Relaxed structures: Sb(0001) on NaF(001) (rock salt structure)

The metal film is strained to fit the substrate, and the learned potential PET-MAD placed it. DFT then relaxed the substrate's upper half and the film's two nearest planes, with the rest of the film rigid.

The strained film alone (42 Sb atoms), relaxed in r2SCAN+rVV10:
42
Lattice="3.2319 3.2319 0 -19.3916 16.1597 0 0 0 30.7254" pbc="T T F"
Sb 0.969 4.323 15.985
Sb -3.192 5.236 15.978
Sb -7.351 6.162 15.977
Sb -8.267 10.325 15.983
Sb -12.422 11.242 15.987
Sb -13.351 15.39 15.98
Sb -17.504 16.327 15.976
Sb 0.155 1.905 17.491
Sb -0.772 6.059 17.491
Sb -4.931 6.977 17.485
Sb -9.084 7.904 17.488
Sb -10.003 12.061 17.495
Sb -14.164 12.979 17.492
Sb -15.088 17.138 17.483
Sb 2.494 2.783 19.873
Sb -1.661 3.706 19.873
Sb -2.584 7.862 19.873
Sb -6.74 8.785 19.873
Sb -10.895 9.708 19.873
Sb -11.819 13.864 19.873
Sb -15.974 14.787 19.873
Sb 0.801 4.476 21.383
Sb -3.354 5.399 21.383
Sb -7.509 6.322 21.383
Sb -8.433 10.478 21.383
Sb -12.588 11.401 21.383
Sb -13.511 15.557 21.383
Sb -17.667 16.48 21.383
Sb 0.032 2.013 23.654
Sb -0.891 6.169 23.654
Sb -5.047 7.092 23.654
Sb -9.202 8.015 23.654
Sb -10.126 12.171 23.654
Sb -14.281 13.094 23.654
Sb -15.204 17.249 23.654
Sb 2.494 2.783 25.164
Sb -1.661 3.706 25.164
Sb -2.584 7.862 25.164
Sb -6.74 8.785 25.164
Sb -10.895 9.708 25.164
Sb -11.819 13.864 25.164
Sb -15.974 14.787 25.164

The substrate's slab alone (44 F and 44 Na atoms), relaxed in r2SCAN+rVV10:
88
Lattice="3.2319 3.2319 0 -19.3916 16.1597 0 0 0 30.7254" pbc="T T F"
F -1.614 1.613 5.5
Na -3.231 3.228 5.533
Na 0.001 3.228 5.533
F -4.846 4.845 5.5
F -1.614 4.845 5.5
Na -6.463 6.46 5.533
Na -3.231 6.46 5.533
F -8.078 8.077 5.5
F -4.846 8.077 5.5
Na -9.695 9.692 5.533
Na -6.463 9.692 5.533
F -11.31 11.309 5.5
F -8.078 11.309 5.5
Na -12.927 12.924 5.533
Na -9.695 12.924 5.533
F -14.542 14.54 5.5
F -11.31 14.54 5.5
Na -16.159 16.156 5.533
Na -12.927 16.156 5.533
F -17.774 17.772 5.5
F -14.542 17.772 5.5
Na -16.159 19.388 5.533
F 0 0 7.819
Na -1.616 1.616 7.819
Na 1.616 1.616 7.819
F -3.232 3.232 7.819
F 0 3.232 7.819
Na -4.848 4.848 7.819
Na -1.616 4.848 7.819
F -6.464 6.464 7.819
F -3.232 6.464 7.819
Na -8.08 8.08 7.819
Na -4.848 8.08 7.819
F -9.696 9.696 7.819
F -6.464 9.696 7.819
Na -11.312 11.312 7.819
Na -8.08 11.312 7.819
F -12.928 12.928 7.819
F -9.696 12.928 7.819
Na -14.544 14.544 7.819
Na -11.312 14.544 7.819
F -16.16 16.16 7.819
F -12.928 16.16 7.819
Na -14.544 17.776 7.819
Na 0 0 10.105
F -1.616 1.616 10.105
F 1.616 1.616 10.105
Na -3.232 3.232 10.105
Na 0 3.232 10.105
F -4.848 4.848 10.105
F -1.616 4.848 10.105
Na -6.464 6.464 10.105
Na -3.232 6.464 10.105
F -8.08 8.08 10.105
F -4.848 8.08 10.105
Na -9.696 9.696 10.105
Na -6.464 9.696 10.105
F -11.312 11.312 10.105
F -8.08 11.312 10.105
Na -12.928 12.928 10.105
Na -9.696 12.928 10.105
F -14.544 14.544 10.105
F -11.312 14.544 10.105
Na -16.16 16.16 10.105
Na -12.928 16.16 10.105
F -14.544 17.776 10.105
F 0 0.001 12.426
Na -1.616 1.617 12.388
Na 1.616 1.617 12.388
F -3.232 3.233 12.426
F 0 3.233 12.426
Na -4.848 4.849 12.388
Na -1.616 4.849 12.388
F -6.464 6.465 12.426
F -3.232 6.465 12.426
Na -8.08 8.081 12.388
Na -4.848 8.081 12.388
F -9.695 9.697 12.426
F -6.464 9.697 12.426
Na -11.312 11.313 12.388
Na -8.08 11.313 12.388
F -12.928 12.929 12.426
F -9.695 12.929 12.426
Na -14.544 14.545 12.388
Na -11.312 14.545 12.388
F -16.159 16.161 12.426
F -12.928 16.161 12.426
Na -14.544 17.777 12.388

The strained film alone (42 Sb atoms), relaxed in r2SCAN+rVV10:
42
Lattice="3.2319 3.2319 0 -19.3916 16.1597 0 0 0 30.7254" pbc="T T F"
Sb 1.051 4.223 14.517
Sb -3.104 5.146 14.517
Sb -7.259 6.07 14.517
Sb -8.183 10.225 14.517
Sb -12.338 11.148 14.517
Sb -13.261 15.304 14.517
Sb -17.417 16.227 14.517
Sb 0.237 1.808 16.017
Sb -0.686 5.963 16.017
Sb -4.842 6.887 16.017
Sb -8.997 7.81 16.017
Sb -9.921 11.965 16.017
Sb -14.076 12.889 16.017
Sb -14.999 17.044 16.017
Sb 2.584 2.681 18.339
Sb -1.572 3.604 18.339
Sb -2.495 7.76 18.339
Sb -6.65 8.683 18.339
Sb -10.806 9.607 18.339
Sb -11.729 13.762 18.339
Sb -15.885 14.685 18.339
Sb 0.891 4.374 19.85
Sb -3.265 5.297 19.85
Sb -7.42 6.221 19.85
Sb -8.343 10.376 19.85
Sb -12.499 11.3 19.85
Sb -13.422 15.455 19.85
Sb -17.578 16.378 19.85
Sb 0.121 1.912 22.121
Sb -0.802 6.067 22.121
Sb -4.958 6.99 22.121
Sb -9.113 7.914 22.121
Sb -10.036 12.069 22.121
Sb -14.192 12.992 22.121
Sb -15.115 17.148 22.121
Sb 2.584 2.681 23.631
Sb -1.572 3.604 23.631
Sb -2.495 7.76 23.631
Sb -6.65 8.683 23.631
Sb -10.806 9.607 23.631
Sb -11.729 13.762 23.631
Sb -15.885 14.685 23.631
